Relaxed crystal structures

BiIrS3 (Pnma), relaxed in r2SCAN+D4:
{"group": "Pnma", "cell": {"a": 8.558, "b": 3.712, "c": 12.628}, "sites": [["Ir", "4c", 0.1687, 0.25, 0.0459], ["Bi", "4c", -0.0177, 0.25, 0.6732], ["S", "4c", 0.1707, 0.25, 0.4943], ["S", "4c", 0.302, 0.25, 0.2076], ["S", "4c", -0.009, 0.25, 0.9013]]}

Bi2Ir3AsS3 (C2), relaxed in r2SCAN+D4:
{"group": "C2", "cell": {"a": 18.449, "b": 6.066, "c": 6.202, "beta": 94.59}, "sites": [["Ir", "4c", 0.0787, 1.0555, 0.1895], ["Ir", "4c", 0.0841, 0.485, 0.6985], ["Ir", "4c", 0.2426, 0.5573, 0.2736], ["Bi", "4c", 0.1246, 0.894, 0.5788], ["Bi", "4c", 0.212, 0.1634, 0.1116], ["As", "4c", 0.0501, 0.4301, 0.3183], ["S", "4c", 0.0529, 0.1259, 0.8248], ["S", "4c", 0.1167, 0.6623, 0.106], ["S", "4c", 0.2091, 0.4154, 0.618]]}

BiAuS2 (P3121), relaxed in r2SCAN+D4:
{"group": "P3_121", "cell": {"a": 4.247, "c": 19.024}, "sites": [["Au", "3a", 0.5424, 0, "1/3"], ["Bi", "3b", 0.8351, 0, "5/6"], ["S", "6c", 0.7558, 0.4248, 0.4218]]}

BiAuS2 (C2/m), relaxed in rev-vdW-DF2:
{"group": "C2/m", "cell": {"a": 13.579, "b": 4.294, "c": 7.088, "beta": 103.75}, "sites": [["Au", "2a", 0, 0, 0], ["Au", "2c", 0, 0, 0.5], ["Bi", "4i", 0.2501, 0, 0.7649], ["S", "4i", 0.3575, 0, 0.1264], ["S", "4i", 0.1145, 0, 0.3041]]}

BiIrS3 (R-3), relaxed in rev-vdW-DF2:
{"group": "R-3", "cell": {"a": 6.35, "c": 18.922}, "sites": [["Ir", "6c", 0, 0, 0.165], ["Bi", "6c", 0, 0, 0.3779], ["S", "18f", 0.3284, 0.056, 0.2376]]}

LuBiTe2S (Pnma), relaxed in r2SCAN+D4:
{"group": "Pnma", "cell": {"a": 11.955, "b": 4.253, "c": 11.492}, "sites": [["Lu", "4c", 0.4991, 0.25, 0.1452], ["Bi", "4c", 0.6722, 0.75, 0.4663], ["S", "4c", 0.5979, 0.75, 0.0609], ["Te", "4c", 0.7378, 0.25, 0.2958], ["Te", "4c", 0.4551, 0.75, 0.3521]]}
